Relaxed structures from a DFT study of a neutral As atom on Si's site in clean Si(001)-2×1, with its top layer of P

They can include metastable forms and reference structures, such as a clean host or a free molecule. Learned potentials proposed many of the starting structures, and made any amorphous part.

A slab (AsH32P16Si207, net moment 0.9 μB), relaxed in r2SCAN+rVV10 with the first 64 atoms held:
256
Lattice="15.3748 0 0 0 15.3748 0 0 0 32.5" pbc="T T F"
H 1.133 1.922 6
H 2.711 1.922 6
H 4.977 1.922 6
H 6.554 1.922 6
H 8.82 1.922 6
H 10.398 1.922 6
H 12.664 1.922 6
H 14.242 1.922 6
H 1.133 5.766 6
H 2.711 5.766 6
H 4.977 5.766 6
H 6.554 5.766 6
H 8.82 5.766 6
H 10.398 5.766 6
H 12.664 5.766 6
H 14.242 5.766 6
H 1.133 9.609 6
H 2.711 9.609 6
H 4.977 9.609 6
H 6.554 9.609 6
H 8.82 9.609 6
H 10.398 9.609 6
H 12.664 9.609 6
H 14.242 9.609 6
H 1.133 13.453 6
H 2.711 13.453 6
H 4.977 13.453 6
H 6.554 13.453 6
H 8.82 13.453 6
H 10.398 13.453 6
H 12.664 13.453 6
H 14.242 13.453 6
Si 0 1.922 6.968
Si 3.844 1.922 6.968
Si 7.687 1.922 6.968
Si 11.531 1.922 6.968
Si 0 5.766 6.968
Si 3.844 5.766 6.968
Si 7.687 5.766 6.968
Si 11.531 5.766 6.968
Si 0 9.609 6.968
Si 3.844 9.609 6.968
Si 7.687 9.609 6.968
Si 11.531 9.609 6.968
Si 0 13.453 6.968
Si 3.844 13.453 6.968
Si 7.687 13.453 6.968
Si 11.531 13.453 6.968
Si 0 0 8.327
Si 3.844 0 8.327
Si 7.687 0 8.327
Si 11.531 0 8.327
Si 0 3.844 8.327
Si 3.844 3.844 8.327
Si 7.687 3.844 8.327
Si 11.531 3.844 8.327
Si 0 7.687 8.327
Si 3.844 7.687 8.327
Si 7.687 7.687 8.327
Si 11.531 7.687 8.327
Si 0 11.531 8.327
Si 3.844 11.531 8.327
Si 7.687 11.531 8.327
Si 11.531 11.531 8.327
Si 1.922 0 9.679
Si 5.766 0.001 9.689
Si 9.609 -0.001 9.68
Si 13.453 0 9.689
Si 1.922 3.842 9.679
Si 5.768 3.841 9.691
Si 9.607 3.839 9.68
Si 13.454 3.841 9.689
Si 1.922 7.688 9.68
Si 5.765 7.689 9.686
Si 9.61 7.686 9.677
Si 13.453 7.686 9.691
Si 1.921 11.533 9.679
Si 5.767 11.536 9.688
Si 9.607 11.533 9.681
Si 13.453 11.531 9.69
Si 1.922 1.921 11.034
Si 9.612 1.921 11.037
Si 1.919 5.765 11.033
Si 5.752 5.771 11.05
Si 9.625 5.768 11.029
Si 1.918 9.611 11.032
Si 5.748 9.609 11.046
Si 9.622 9.604 11.032
Si 1.922 13.454 11.035
Si 9.612 13.453 11.037
Si 5.765 1.922 11.056
Si 13.455 1.921 11.053
Si 13.457 5.763 11.051
Si 13.456 9.609 11.052
Si 5.765 13.454 11.055
Si 13.454 13.453 11.053
Si 0.012 1.921 12.403
Si 3.833 1.919 12.403
Si 7.7 1.922 12.401
Si 11.524 1.918 12.405
Si 7.7 5.706 12.363
Si 0.013 5.764 12.404
Si 3.825 5.761 12.404
Si 11.527 5.76 12.403
Si 0.01 9.611 12.404
Si 3.826 9.614 12.402
Si 11.527 9.611 12.405
Si 7.691 9.671 12.361
Si 0.012 13.453 12.403
Si 3.831 13.455 12.404
Si 7.7 13.453 12.401
Si 11.522 13.453 12.404
Si 3.818 7.688 13.75
Si 0.019 0 13.763
Si 3.827 -0.001 13.765
Si 7.707 0 13.768
Si 0.019 3.842 13.762
Si 3.825 3.84 13.764
Si 7.708 3.834 13.778
Si 11.518 3.84 13.765
Si 0.02 7.687 13.759
As 7.709 7.689 13.765
Si 11.527 7.684 13.752
Si 0.019 11.532 13.762
Si 3.825 11.534 13.764
Si 7.705 11.542 13.778
Si 11.517 11.533 13.765
Si 11.517 15.373 13.765
Si 5.766 0.001 15.087
Si 13.455 -0.001 15.088
Si 5.764 3.836 15.088
Si 13.458 3.84 15.088
Si 5.709 7.69 15.13
Si 13.456 7.687 15.091
Si 5.763 11.537 15.09
Si 13.457 11.531 15.087
Si 1.923 -0.001 15.159
Si 1.922 3.842 15.16
Si 9.615 3.837 15.164
Si 1.925 7.687 15.163
Si 9.68 7.68 15.21
Si 1.921 11.533 15.16
Si 9.614 11.536 15.162
Si 9.613 15.372 15.161
Si 5.769 1.918 16.435
Si 13.456 1.92 16.432
Si 5.776 5.751 16.438
Si 13.456 5.763 16.43
Si 5.773 9.626 16.44
Si 13.455 9.61 16.43
Si 5.766 13.457 16.436
Si 13.456 13.452 16.432
Si 1.924 1.92 16.535
Si 9.614 1.916 16.539
Si 9.611 5.747 16.547
Si 1.926 5.764 16.533
Si 1.924 9.61 16.533
Si 9.607 9.621 16.543
Si 1.923 13.454 16.534
Si 9.612 13.455 16.538
Si 3.9 1.921 17.843
Si 7.636 1.92 17.844
Si 11.591 1.919 17.844
Si 15.323 1.92 17.843
Si 3.9 5.768 17.841
Si 11.594 5.766 17.844
Si 15.324 5.763 17.842
Si 3.898 9.607 17.843
Si 11.591 9.606 17.842
Si 15.322 9.608 17.841
Si 3.898 13.455 17.844
Si 7.635 13.451 17.844
Si 11.589 13.453 17.843
Si 15.323 13.451 17.843
Si 7.638 5.76 17.851
Si 7.635 9.61 17.85
Si 3.925 0 19.204
Si 11.614 -0.001 19.204
Si 3.929 3.843 19.203
Si 7.614 3.837 19.208
Si 11.616 3.84 19.204
Si 15.3 3.841 19.202
Si 3.928 7.688 19.202
Si 7.612 7.685 19.207
Si 11.612 7.687 19.203
Si 15.299 7.686 19.201
Si 3.926 11.533 19.203
Si 7.611 11.533 19.207
Si 11.612 11.531 19.203
Si 15.299 11.529 19.202
Si 7.612 15.373 19.205
Si 15.299 15.373 19.203
Si 1.924 -0.001 20.4
Si 1.926 3.843 20.398
Si 9.616 3.841 20.402
Si 1.926 7.686 20.398
Si 9.613 7.686 20.402
Si 1.925 11.53 20.399
Si 9.613 11.531 20.401
Si 9.613 15.373 20.4
Si 5.769 -0.001 20.719
Si 5.77 3.842 20.72
Si 13.459 3.841 20.719
Si 5.769 7.686 20.721
Si 13.456 7.686 20.717
Si 5.768 11.53 20.72
Si 13.456 11.529 20.717
Si 13.457 15.373 20.719
Si 1.925 1.921 21.684
Si 9.615 1.919 21.686
Si 1.926 5.764 21.683
Si 9.614 5.763 21.685
Si 1.926 9.608 21.684
Si 9.612 9.608 21.685
Si 1.926 13.452 21.684
Si 9.613 13.452 21.686
Si 5.77 1.92 22.139
Si 13.458 1.92 22.138
Si 5.77 5.764 22.139
Si 13.457 5.764 22.137
Si 5.769 9.608 22.139
Si 13.456 9.608 22.137
Si 5.769 13.452 22.139
Si 13.457 13.451 22.137
Si 0.225 1.921 23.252
Si 3.627 1.92 23.251
Si 7.913 1.92 23.252
Si 11.317 1.919 23.253
Si 0.225 5.765 23.25
Si 3.627 5.764 23.251
Si 7.913 5.764 23.252
Si 11.316 5.763 23.252
Si 0.224 9.608 23.25
Si 3.627 9.607 23.251
Si 7.911 9.608 23.253
Si 11.314 9.607 23.251
Si 0.225 13.452 23.251
Si 3.626 13.451 23.251
Si 7.912 13.453 23.252
Si 11.315 13.45 23.252
P 0.776 -0.001 24.525
P 0.777 3.844 24.525
P 3.075 3.843 24.524
P 8.466 3.842 24.526
P 10.765 3.842 24.525
P 0.776 7.686 24.524
P 3.074 7.685 24.525
P 8.464 7.686 24.525
P 10.762 7.686 24.525
P 0.777 11.53 24.524
P 3.075 11.529 24.524
P 8.464 11.53 24.526
P 10.763 11.529 24.525
P 3.075 15.373 24.525
P 8.464 15.373 24.527
P 10.763 15.372 24.527
